Relaxed surfaces of ZrMo2C2 (R-3m)

Miller indices refer to the conventional cell with roughly a = 3.1 Å, c = 22.2 Å. A slab's termination, or an adsorbate's site, needn't be the most stable one. Unless it was free, the lattice is the bulk crystal's, which may come from another functional.

A (0001) slab (2 C, 2 Mo and 1 Zr atoms), relaxed in RPBE:
5
Lattice="3.1436 0 0 -1.5718 2.7225 0 0 0 20.1672" pbc="T T F"
Mo 0 0 7.515
C 1.572 0.907 8.598
Zr 0 1.815 10.084
C 0 0 11.569
Mo 1.572 0.907 12.652

A (0001) slab with CO added as an adsorbate (7 C, 6 Mo, 1 O and 3 Zr atoms), relaxed in RPBE with the first 9 atoms held:
17
Lattice="0 5.4449 0 -4.7154 2.7225 0 0 0 20.1672" pbc="T T F"
Mo 0 0 6.265
Mo -1.572 2.722 6.265
Mo -3.144 5.445 6.265
C -1.572 0.907 7.348
C -3.144 3.63 7.348
C 0 3.63 7.348
Zr -3.144 1.815 8.834
Zr 0 1.815 8.834
Zr -1.572 4.537 8.834
C -4.696 2.711 10.313
C -1.572 2.745 10.314
C -3.163 5.434 10.314
Mo -1.572 0.908 11.41
Mo -3.144 3.629 11.402
Mo -4.715 6.353 11.402
C -1.568 0.905 13.433
O -1.568 0.905 14.6

A (0001) slab with CO added as an adsorbate (7 C, 6 Mo, 1 O and 3 Zr atoms), relaxed in RPBE with the first 9 atoms held:
17
Lattice="0 5.4449 0 -4.7154 2.7225 0 0 0 20.1672" pbc="T T F"
Mo 0 0 6.265
Mo -1.572 2.722 6.265
Mo -3.144 5.445 6.265
C -1.572 0.907 7.348
C -3.144 3.63 7.348
C 0 3.63 7.348
Zr -3.144 1.815 8.834
Zr 0 1.815 8.834
Zr -1.572 4.537 8.834
C -4.697 2.712 10.335
C -1.586 2.749 10.291
C -3.174 5.444 10.291
Mo -1.667 0.962 11.414
Mo -3.143 3.6 11.416
Mo -4.689 6.367 11.416
C -2.672 6.984 13.062
O -3.234 7.306 14.065
